Relaxed surfaces of Zr3C2Hg2 (R-3m)

Miller indices refer to the conventional cell with roughly a = 3.4 Å, c = 36.5 Å. A slab's termination, or an adsorbate's site, needn't be the most stable one. Unless it was free, the lattice is the bulk crystal's, which may come from another functional.

A (0001) slab (2 C, 2 Hg and 3 Zr atoms), relaxed in r2SCAN:
7
Lattice="3.3647 0 0 -1.6823 2.9139 0 0 0 24.9051" pbc="T T F"
Hg 0 0 7.551
Zr 0 1.943 9.897
C 1.682 0.971 11.028
Zr 0 0 12.453
C 0 1.943 13.877
Zr 1.682 0.971 15.008
Hg 0 0 17.354
